Relaxed structures: Pm-3m NdHg(100) on Fm-3m Cu(100)

4 cells of NdHg(100) on 9 of Cu(100), with [001] along [011]; the film is strained by −0.4% and −0.4% in the plane and +0.7% along its normal. The learned potential PET-MAD placed the film on the substrate, for up to three pairs of terminations. DFT then relaxed up to 6 Å on each side of the interface, with the rest of the substrate held and the rest of the film rigid, and the same atoms of each slab alone.

The interface (63 Cu, 16 Hg and 16 Nd atoms), relaxed in r2SCAN+rVV10:
95
Lattice="7.5718 0 0 0 7.5718 0 0 0 40.32" pbc="T T F"
Cu 0 2.523 6.747
Cu 2.524 2.523 6.747
Cu 5.048 2.523 6.747
Cu 0 5.047 6.747
Cu 2.524 5.047 6.747
Cu 5.048 5.047 6.747
Cu 0 7.57 6.747
Cu 2.524 7.57 6.747
Cu 5.048 7.57 6.747
Cu 1.261 1.261 8.465
Cu 3.785 1.261 8.465
Cu 6.309 1.261 8.465
Cu 1.261 3.784 8.465
Cu 3.785 3.784 8.465
Cu 6.309 3.784 8.465
Cu 1.261 6.308 8.465
Cu 3.785 6.308 8.465
Cu 6.309 6.308 8.465
Cu 0.001 0.001 10.242
Cu 2.525 0.001 10.242
Cu 5.048 0.001 10.242
Cu 0.001 2.525 10.242
Cu 2.525 2.525 10.242
Cu 5.048 2.525 10.242
Cu 0.001 5.049 10.242
Cu 2.525 5.049 10.242
Cu 5.048 5.049 10.242
Cu 1.262 1.262 11.996
Cu 3.786 1.262 11.996
Cu 6.31 1.262 11.996
Cu 1.262 3.786 11.996
Cu 3.786 3.786 11.996
Cu 6.31 3.786 11.996
Cu 1.262 6.31 11.996
Cu 3.786 6.31 11.996
Cu 6.31 6.31 11.996
Cu 0.02 0.024 13.792
Cu 2.503 0.024 13.792
Cu 5.048 0.022 13.781
Cu 0.021 2.506 13.794
Cu 2.503 2.506 13.793
Cu 5.048 2.506 13.784
Cu 0.02 5.047 13.783
Cu 2.504 5.047 13.783
Cu 5.048 5.046 13.769
Cu 3.758 3.758 15.493
Cu 6.338 3.758 15.493
Cu 3.759 6.337 15.481
Cu 6.337 6.337 15.481
Cu 3.752 1.266 15.591
Cu 6.342 1.266 15.591
Cu 1.262 3.756 15.598
Cu 1.262 6.346 15.586
Cu 1.261 1.27 15.707
Cu 5.048 5.051 17.074
Cu 5.047 7.522 17.242
Cu 5.048 2.57 17.265
Cu 2.573 5.058 17.254
Cu 7.523 5.058 17.255
Cu 2.573 2.579 17.487
Cu 7.522 2.579 17.486
Cu 2.573 7.526 17.459
Cu 7.519 7.526 17.459
Nd 1.259 1.208 19.827
Nd 5.045 1.201 19.78
Nd 1.264 4.983 19.78
Nd 5.05 4.982 19.75
Hg 3.173 3.113 21.668
Hg 6.921 3.114 21.669
Hg 3.168 6.868 21.665
Hg 6.926 6.867 21.666
Nd 1.261 1.205 23.615
Nd 5.047 1.209 23.612
Nd 1.259 4.99 23.612
Nd 5.045 4.996 23.64
Hg 3.153 3.1 25.541
Hg 6.939 3.1 25.541
Hg 3.153 6.886 25.541
Hg 6.939 6.886 25.541
Nd 1.26 1.208 27.453
Nd 5.046 1.208 27.453
Nd 1.26 4.993 27.453
Nd 5.046 4.993 27.453
Hg 3.162 3.103 29.489
Hg 6.948 3.103 29.489
Hg 3.162 6.889 29.489
Hg 6.948 6.889 29.489
Nd 1.266 1.201 31.49
Nd 5.052 1.201 31.49
Nd 1.266 4.987 31.49
Nd 5.052 4.987 31.49
Hg 3.161 3.092 33.344
Hg 6.946 3.092 33.344
Hg 3.161 6.878 33.344
Hg 6.946 6.878 33.344

The strained slab of Pm-3m NdHg(100) alone (16 Hg and 16 Nd atoms), relaxed in r2SCAN+rVV10:
32
Lattice="7.5718 0 0 0 7.5718 0 0 0 26.88" pbc="T T F"
Nd 1.26 1.22 6.898
Nd 5.048 1.222 6.917
Nd 1.26 5.006 6.871
Nd 5.048 5.007 6.89
Hg 3.145 3.126 8.512
Hg 6.948 3.126 8.515
Hg 3.145 6.889 8.511
Hg 6.948 6.888 8.515
Nd 1.257 1.224 10.642
Nd 5.042 1.221 10.641
Nd 1.259 5.011 10.644
Nd 5.044 5.007 10.643
Hg 3.15 3.116 12.526
Hg 6.935 3.116 12.526
Hg 3.15 6.902 12.526
Hg 6.935 6.902 12.526
Nd 1.257 1.223 14.438
Nd 5.043 1.223 14.438
Nd 1.257 5.009 14.438
Nd 5.043 5.009 14.438
Hg 3.158 3.119 16.474
Hg 6.944 3.119 16.474
Hg 3.158 6.905 16.474
Hg 6.944 6.905 16.474
Nd 1.263 1.216 18.475
Nd 5.049 1.216 18.475
Nd 1.263 5.002 18.475
Nd 5.049 5.002 18.475
Hg 3.157 3.108 20.329
Hg 6.943 3.108 20.329
Hg 3.157 6.894 20.329
Hg 6.943 6.894 20.329

The interface (63 Cu, 16 Hg and 16 Nd atoms), relaxed in r2SCAN+rVV10:
95
Lattice="7.5718 0 0 0 7.5718 0 0 0 40.32" pbc="T T F"
Cu 0 2.523 7.132
Cu 2.524 2.523 7.132
Cu 5.048 2.523 7.132
Cu 0 5.047 7.132
Cu 2.524 5.047 7.132
Cu 5.048 5.047 7.132
Cu 0 7.57 7.132
Cu 2.524 7.57 7.132
Cu 5.048 7.57 7.132
Cu 1.261 1.261 8.85
Cu 3.785 1.261 8.85
Cu 6.309 1.261 8.85
Cu 1.261 3.784 8.85
Cu 3.785 3.784 8.85
Cu 6.309 3.784 8.85
Cu 1.261 6.308 8.85
Cu 3.785 6.308 8.85
Cu 6.309 6.308 8.85
Cu 0.001 0.001 10.627
Cu 2.525 0.001 10.627
Cu 5.048 0.001 10.627
Cu 0.001 2.525 10.627
Cu 2.525 2.525 10.627
Cu 5.048 2.525 10.627
Cu 0.001 5.049 10.627
Cu 2.525 5.049 10.627
Cu 5.048 5.049 10.627
Cu 1.262 1.262 12.381
Cu 3.786 1.262 12.381
Cu 6.31 1.262 12.381
Cu 1.262 3.786 12.381
Cu 3.786 3.786 12.381
Cu 6.31 3.786 12.381
Cu 1.262 6.31 12.381
Cu 3.786 6.31 12.381
Cu 6.31 6.31 12.381
Cu 0.007 0.007 14.159
Cu 2.524 0.005 14.163
Cu 5.042 0.007 14.159
Cu 0.005 2.524 14.163
Cu 2.524 2.524 14.157
Cu 5.043 2.524 14.163
Cu 0.007 5.042 14.159
Cu 2.524 5.043 14.163
Cu 5.042 5.042 14.159
Cu 6.31 1.279 15.921
Cu 6.31 3.769 15.921
Cu 1.279 6.31 15.922
Cu 3.77 6.31 15.921
Cu 6.31 6.31 15.871
Cu 1.278 1.278 15.963
Cu 3.77 1.278 15.963
Cu 1.278 3.77 15.963
Cu 3.77 3.77 15.963
Cu 5.088 5.088 17.633
Cu 7.533 5.088 17.633
Cu 5.088 7.532 17.633
Cu 7.533 7.533 17.633
Cu 5.084 2.524 17.733
Cu 7.537 2.524 17.733
Cu 2.525 5.083 17.733
Cu 2.525 7.537 17.733
Cu 2.525 2.524 17.817
Hg 0.993 0.993 19.73
Hg 4.057 0.992 19.73
Hg 0.993 4.056 19.729
Hg 4.057 4.056 19.73
Nd 6.311 6.311 20.281
Nd 6.311 2.525 21.233
Nd 2.524 6.31 21.232
Nd 2.526 2.524 22.009
Hg 0.39 0.389 23.066
Hg 4.662 0.387 23.061
Hg 0.39 4.66 23.068
Hg 4.661 4.661 23.064
Nd 2.523 2.526 25.114
Nd 6.309 2.526 25.114
Nd 2.523 6.312 25.114
Nd 6.309 6.312 25.114
Hg 0.63 0.633 27.026
Hg 4.416 0.633 27.026
Hg 0.63 4.419 27.026
Hg 4.416 4.419 27.026
Nd 2.523 2.524 29.009
Nd 6.309 2.524 29.009
Nd 2.523 6.31 29.009
Nd 6.309 6.31 29.009
Hg 0.636 0.629 31.135
Hg 4.422 0.629 31.135
Hg 0.636 4.415 31.135
Hg 4.422 4.415 31.135
Nd 2.528 2.52 32.97
Nd 6.314 2.52 32.97
Nd 2.528 6.305 32.97
Nd 6.314 6.305 32.97

The strained slab of Pm-3m NdHg(100) alone (16 Hg and 16 Nd atoms), relaxed in r2SCAN+rVV10:
32
Lattice="7.5718 0 0 0 7.5718 0 0 0 26.88" pbc="T T F"
Hg 0.889 0.884 6.817
Hg 4.172 0.884 6.817
Hg 0.89 4.172 6.817
Hg 4.172 4.171 6.818
Nd 6.315 6.314 8.044
Nd 6.317 2.529 8.59
Nd 2.528 6.314 8.597
Nd 2.53 2.529 8.965
Hg 0.454 0.458 10.423
Hg 4.6 0.459 10.418
Hg 0.453 4.601 10.424
Hg 4.6 4.601 10.42
Nd 2.522 2.532 12.446
Nd 6.308 2.532 12.446
Nd 2.522 6.318 12.446
Nd 6.308 6.318 12.446
Hg 0.629 0.639 14.359
Hg 4.415 0.639 14.359
Hg 0.629 4.425 14.359
Hg 4.415 4.425 14.359
Nd 2.522 2.53 16.342
Nd 6.308 2.53 16.342
Nd 2.522 6.316 16.342
Nd 6.308 6.316 16.342
Hg 0.636 0.635 18.467
Hg 4.421 0.635 18.467
Hg 0.636 4.421 18.467
Hg 4.421 4.421 18.467
Nd 2.527 2.526 20.303
Nd 6.313 2.526 20.303
Nd 2.527 6.311 20.303
Nd 6.313 6.311 20.303
